Relaxed surfaces of MnTi2B2 (P4/mbm)

Miller indices refer to the conventional cell with roughly a = 5.7 Å, c = 3.2 Å. A slab's termination, or an adsorbate's site, needn't be the most stable one. Unless it was free, the lattice is the bulk crystal's, which may come from another functional.

A (201) slab (20 B, 10 Mn and 20 Ti atoms), relaxed in r2SCAN:
50
Lattice="5.752 0 0 0 8.491 0 0 0 24.087" pbc="T T F"
B 3.579 2.722 7.456
B 5.049 6.968 7.456
Ti 3.96 0.455 7.555
Ti 4.668 4.7 7.555
Mn 5.672 2.281 7.941
Mn 2.956 6.526 7.941
B 2.224 1.882 8.14
Ti 1.856 4.139 8.103
B 0.652 6.127 8.14
Ti 1.02 8.385 8.103
B 5.12 0.755 9.466
B 3.508 5.001 9.466
Ti 3.921 2.716 9.679
Ti 4.707 6.961 9.679
Mn 2.882 0.324 9.889
Mn 5.746 4.57 9.889
Ti 1.057 2.2 10.193
Ti 1.819 6.446 10.193
B 2.238 4.166 10.381
B 0.638 8.412 10.381
B 5.13 3.065 11.582
B 3.498 7.311 11.582
Ti 4.708 0.781 11.766
Ti 3.92 5.026 11.766
Mn 2.876 2.646 12.043
Mn 0 6.892 12.043
Ti 1.832 0.266 12.321
Ti 1.044 4.512 12.321
B 0.622 2.227 12.505
B 2.254 6.473 12.505
B 3.514 1.127 13.706
B 5.114 5.372 13.706
Ti 4.695 3.092 13.894
Ti 3.933 7.338 13.894
Mn 0.006 0.723 14.198
Mn 2.87 4.968 14.198
Ti 1.831 2.577 14.408
Ti 1.045 6.822 14.408
B 2.244 0.292 14.621
B 0.632 4.537 14.621
B 3.528 3.411 15.947
B 5.1 7.656 15.947
Ti 3.896 1.153 15.984
Ti 4.732 5.399 15.984
Mn 0.08 3.012 16.146
Mn 2.796 7.258 16.146
Ti 1.084 0.592 16.532
Ti 1.792 4.838 16.532
B 2.173 2.57 16.631
B 0.703 6.816 16.631

A (301) slab (28 B, 14 Mn and 28 Ti atoms), relaxed in r2SCAN with the first 26 atoms held:
70
Lattice="5.752 0 0 0 10.9938 0 0 0 25.9357" pbc="T T F"
B 3.505 10.975 10.979
B 0.629 3.489 11.233
Ti 1.824 1.533 11.435
Mn 0 10.646 11.514
Ti 3.928 8.765 11.594
B 5.123 6.808 11.796
B 2.247 10.317 12.05
Mn 2.876 6.48 12.331
Ti 1.052 8.361 12.252
Ti 4.7 4.599 12.411
B 3.505 2.642 12.613
B 0.629 6.151 12.867
Mn 0 2.313 13.148
Ti 1.824 4.194 13.069
Ti 3.928 0.432 13.228
B 5.123 9.47 13.43
B 2.247 1.985 13.684
Ti 1.052 0.028 13.886
Ti 4.7 7.26 14.045
Mn 2.876 9.141 13.965
B 3.505 5.304 14.247
B 0.629 8.812 14.501
Ti 1.824 6.856 14.703
Mn 0 4.975 14.782
Ti 3.928 3.094 14.861
B 5.123 1.138 15.064
Ti 1.041 0.389 7.464
Ti 4.691 7.646 7.555
Mn 2.779 9.543 7.671
B 3.584 5.681 7.802
B 0.711 9.164 7.94
Ti 1.862 7.205 8.184
Ti 3.934 3.447 8.338
Mn 5.679 5.381 8.354
B 5.108 1.482 8.574
B 2.22 4.99 8.624
Mn 2.874 1.081 9.022
Ti 1.042 3.032 8.994
Ti 4.734 10.262 9.166
B 3.514 8.303 9.346
B 0.641 0.828 9.597
Mn 5.734 7.967 9.842
Ti 1.847 9.869 9.808
Ti 3.92 6.101 9.988
B 5.119 4.139 10.147
B 2.241 7.649 10.417
Mn 2.883 3.787 10.643
Ti 1.056 5.693 10.594
Ti 4.71 1.934 10.785
B 2.238 4.65 15.325
Ti 1.045 2.693 15.488
Mn 2.885 0.834 15.647
Ti 4.728 9.914 15.685
B 3.54 7.949 15.912
B 0.628 0.486 16.14
Ti 1.925 9.572 16.17
Ti 3.916 5.731 16.475
Mn 0.026 7.704 16.459
B 5.1 3.791 16.848
B 2.195 7.369 16.954
Mn 2.793 3.455 17.114
Ti 1.049 5.324 17.145
Ti 4.746 1.571 17.307
B 0.709 3.108 17.676
B 3.554 10.554 17.72
Ti 1.8 1.128 17.944
Mn 0.106 10.148 17.859
B 1.277 8.396 18.021
Ti 3.888 8.377 18.082
B 2.092 9.843 18.415

A (211) slab (24 B, 12 Mn and 24 Ti atoms), relaxed in r2SCAN with the first 22 atoms held:
60
Lattice="6.5451 0 0 -2.9803 7.9508 0 0 0 25.9835" pbc="T T F"
Mn 2.075 5.684 10.691
B 4.117 1.461 11.342
Ti 3.744 3.764 11.321
B -1.391 7.294 11.467
Ti 5.913 0.043 11.588
Mn -0.453 2.656 11.684
Ti -0.274 5.27 11.781
B 4.05 5.97 11.901
Ti 1.895 1.549 12.047
B 1.522 3.851 12.026
Mn 0.585 7.579 12.677
B 2.627 3.356 13.328
Ti 2.254 5.658 13.307
B 0.1 1.237 13.453
Ti 4.423 1.938 13.573
Mn 4.602 4.551 13.67
Ti -1.764 7.165 13.766
B 2.56 7.865 13.887
Ti 0.405 3.444 14.033
B 0.032 5.746 14.012
Mn 2.075 1.523 14.662
Ti 0.764 7.553 15.292
Ti -2.832 7.94 7.413
B 4.257 5.694 7.498
B 1.623 3.469 7.643
Ti -0.614 4.145 7.649
Ti 2.789 1.537 7.826
Mn -0.521 6.834 7.821
B 0.614 2.17 7.961
Ti 1.917 5.653 8.057
B 1.452 7.9 8.051
Mn 3.553 3.849 8.649
Ti 5.245 1.854 9.286
B 2.615 7.485 9.337
B 0.104 5.391 9.453
Mn 1.048 0.731 9.647
Ti -2.126 6.098 9.652
Ti 1.212 3.369 9.844
B -1.009 4.065 9.891
B 3.026 1.951 10.024
Ti 0.405 7.595 10.07
B 1.126 5.251 15.329
B 5.155 3.141 15.459
Ti 2.948 3.842 15.514
Ti -0.281 1.114 15.699
Mn 3.098 6.465 15.696
B 4.032 1.809 15.885
B -1.449 7.677 16.008
Ti -1.089 5.351 16.065
Mn 0.596 3.401 16.785
Ti 2.215 1.535 17.301
B -0.327 7.173 17.375
Mn 4.663 0.382 17.546
B 3.651 5.01 17.525
Ti 1.451 5.719 17.499
Ti 4.744 2.994 17.711
B 2.549 3.718 17.74
B -0.086 1.57 17.86
Ti -2.617 7.263 17.919
Mn -0.964 5.455 18.378

A (111) slab (40 B, 20 Mn and 40 Ti atoms), relaxed in r2SCAN:
100
Lattice="6.5451 0 0 -2.9803 12.7465 0 0 0 27.0852" pbc="T T F"
B -0.721 12.482 7.531
Ti 0.793 1.854 7.734
Ti -0.727 8.324 7.745
B 0.932 12.149 7.839
B 5.638 3.241 7.982
B 4.15 9.674 8.015
Ti -2.737 11.883 8.502
Mn 5.054 1.14 8.567
Ti 3.431 3.21 8.626
Mn 1.03 4.253 8.633
Ti 5.258 5.451 8.607
Mn 3.69 7.608 8.614
Ti 1.943 9.63 8.591
Mn -0.443 10.757 8.578
B 3.012 5.385 9.21
B 1.541 11.764 9.325
Ti 1.251 6.812 9.484
Ti 2.714 0.474 9.607
B 0.468 1.051 9.819
B 1.591 2.459 9.78
B -0.973 7.42 9.776
B 0.131 8.842 9.764
Ti -0.622 3.084 10.199
Ti -2.108 9.448 10.215
B 4.123 4.512 10.347
B 2.659 10.898 10.333
Mn -0.444 5.548 11.028
Ti 3.754 6.699 11.048
Mn 2.075 8.74 11.02
Mn -1.939 11.918 11.037
Ti 5.246 0.328 11.095
Mn 3.564 2.368 11.053
Ti 1.903 4.386 11.052
Ti 0.422 10.753 11.098
B 1.53 6.58 11.743
B 3.018 0.201 11.794
Ti 1.206 1.634 11.971
Ti -0.267 7.999 11.961
B 5.537 2.258 12.314
B 0.108 3.653 12.305
B 4.056 8.612 12.309
B -1.379 10.015 12.318
Ti 4.424 4.278 12.633
Ti 2.942 10.641 12.636
B 2.63 5.706 12.843
B 1.146 12.074 12.858
Mn 6.092 0.359 13.543
Ti 3.739 1.528 13.542
Mn 2.073 3.549 13.535
Ti 0.41 5.573 13.542
Mn 4.602 6.732 13.543
Ti 2.249 7.892 13.543
Mn 0.587 9.915 13.55
Ti -1.08 11.936 13.543
B 1.513 1.391 14.227
B 0.03 7.759 14.242
Ti -0.283 2.823 14.449
Ti -1.764 9.186 14.452
B 4.039 3.449 14.767
B 5.148 4.852 14.776
B 2.551 9.812 14.781
B 3.667 11.207 14.771
Ti 2.927 5.465 15.124
Ti 1.453 11.831 15.114
B 2.621 0.518 15.292
B 1.129 6.885 15.342
Ti 0.393 0.39 15.99
Mn 4.598 1.546 16.049
Ti 2.238 2.712 15.987
Ti -1.095 6.766 16.037
Ti 0.756 9.079 16.033
Mn -0.905 11.097 16.032
Mn 0.584 4.724 16.066
Mn 3.103 7.917 16.058
B -1.464 8.953 16.738
B 0.001 2.566 16.752
Ti 4.767 4.016 16.871
Ti 3.281 10.38 16.886
B 2.529 4.622 17.321
B 3.632 6.044 17.309
B 1.068 11.006 17.305
B 2.192 12.414 17.266
Ti 2.926 0.245 17.478
Ti 1.409 6.653 17.601
B 1.118 1.7 17.761
B -0.353 8.08 17.875
Mn 3.102 2.708 18.507
Ti 0.716 3.835 18.495
Mn -1.03 5.857 18.472
Ti 3.946 8.014 18.478
Mn 1.629 9.212 18.452
Ti -0.772 10.255 18.459
Mn -2.394 12.325 18.518
Ti 5.397 1.581 18.583
B 5.054 3.79 19.07
B 3.567 10.224 19.103
B 1.727 1.315 19.246
Ti 3.387 5.14 19.34
Ti 1.866 11.611 19.351
B 3.38 0.983 19.554

A (211) slab (48 B, 24 Mn and 48 Ti atoms), relaxed in r2SCAN:
120
Lattice="8.491 0 0 -3.8965 12.2574 0 0 0 26.6132" pbc="T T F"
Mn 4.383 12.233 7.605
Ti -0.079 5.263 8.032
B 6.139 5.587 8.14
Ti 2.159 11.306 8.076
B -0.132 11.677 8.137
B 2.669 2.675 8.265
Ti 4.12 4.533 8.281
B 4.999 8.782 8.258
Ti -2.075 10.592 8.27
Mn 6.598 3.512 8.435
Ti 2.755 8.386 8.441
Ti 0.442 2.338 8.49
Mn 0.351 9.599 8.46
B 4.143 10.248 8.464
B 6.93 1.183 8.602
B 1.848 4.098 8.592
Ti 4.613 1.612 8.675
B 0.697 7.406 8.684
Ti -1.563 7.74 8.693
Mn 2.32 0.712 9.2
Mn 4.65 6.87 9.282
Ti 2.199 5.974 9.905
Ti 4.475 12.089 9.911
B 6.067 0.322 9.969
B -0.097 6.452 9.965
B 5.007 3.406 10.074
B -1.192 9.531 10.108
Mn 0.323 4.171 10.283
Ti 6.457 5.243 10.29
Mn 2.603 10.267 10.283
Ti 0.238 11.377 10.301
Ti 2.733 3.088 10.474
B 4.163 4.92 10.52
Ti 5.012 9.213 10.472
B -2.047 11.043 10.528
B 3.063 8.008 10.645
B 0.761 1.876 10.654
Ti 6.961 2.347 10.688
Ti 0.768 8.483 10.708
Mn 4.582 1.464 11.302
Mn -1.617 7.598 11.323
B 2.218 7.143 11.95
Ti 2.195 0.569 11.957
B -0.077 1.023 11.966
Ti 4.5 6.7 11.963
B -1.176 4.134 12.112
B 1.117 10.265 12.113
Ti 0.254 5.975 12.204
Ti 2.549 12.099 12.206
Mn 2.645 4.895 12.293
Mn 4.94 11.017 12.31
Ti 5.029 3.811 12.413
Ti -1.171 9.94 12.418
B 6.464 5.642 12.559
B 0.268 11.772 12.559
B 3.078 2.616 12.662
Ti 0.781 3.068 12.67
B 5.368 8.75 12.668
Ti 3.074 9.198 12.673
Mn 6.891 2.191 13.3
Mn 0.699 8.319 13.314
Ti 4.515 1.313 13.94
B 2.222 1.761 13.945
Ti -1.683 7.442 13.943
B 4.512 7.895 13.951
B 1.125 4.869 14.054
B 3.425 10.996 14.054
Ti 0.27 0.57 14.196
Ti 2.561 6.7 14.2
Mn 4.945 5.616 14.32
Mn -1.247 11.751 14.303
Ti -1.156 4.535 14.41
Ti 1.144 10.669 14.407
B 6.473 0.245 14.5
B 0.275 6.376 14.501
Ti 3.09 3.811 14.65
B -0.824 9.487 14.647
B 5.371 3.367 14.663
Ti -3.096 9.941 14.656
Mn 0.716 2.913 15.29
Mn 3.008 9.046 15.311
Ti 6.822 2.027 15.906
Ti 0.628 8.163 15.925
B 4.527 2.502 15.969
B -1.662 8.635 15.96
Ti 2.578 1.297 16.141
B 3.427 5.591 16.094
Ti 4.857 7.423 16.139
B -2.751 11.725 16.086
Mn 4.987 0.244 16.331
Ti 1.133 5.267 16.324
Mn -1.224 6.339 16.33
Ti 3.455 11.39 16.312
B 0.291 0.979 16.505
B 2.583 7.105 16.54
B -0.804 4.059 16.648
B 1.523 10.189 16.644
Ti 5.391 4.536 16.709
Ti -0.782 10.679 16.703
Mn 2.94 3.64 17.331
Mn 5.27 9.798 17.413
Ti 0.661 2.77 17.92
B 6.892 3.104 17.929
Ti 2.977 8.899 17.938
B 5.742 6.413 18.021
B 0.66 9.327 18.011
B 3.446 0.262 18.149
Ti -1.343 8.172 18.123
Mn 7.239 0.911 18.154
Ti 4.835 2.124 18.173
Mn 0.991 6.998 18.178
Ti 3.47 5.978 18.332
B 4.921 7.835 18.348
Ti -2.723 12.176 18.344
B 2.591 1.728 18.355
B 1.451 4.923 18.473
B 3.826 11.091 18.477
Ti 1.534 11.461 18.538
Ti -0.822 5.248 18.581
Mn -0.689 10.534 19.009
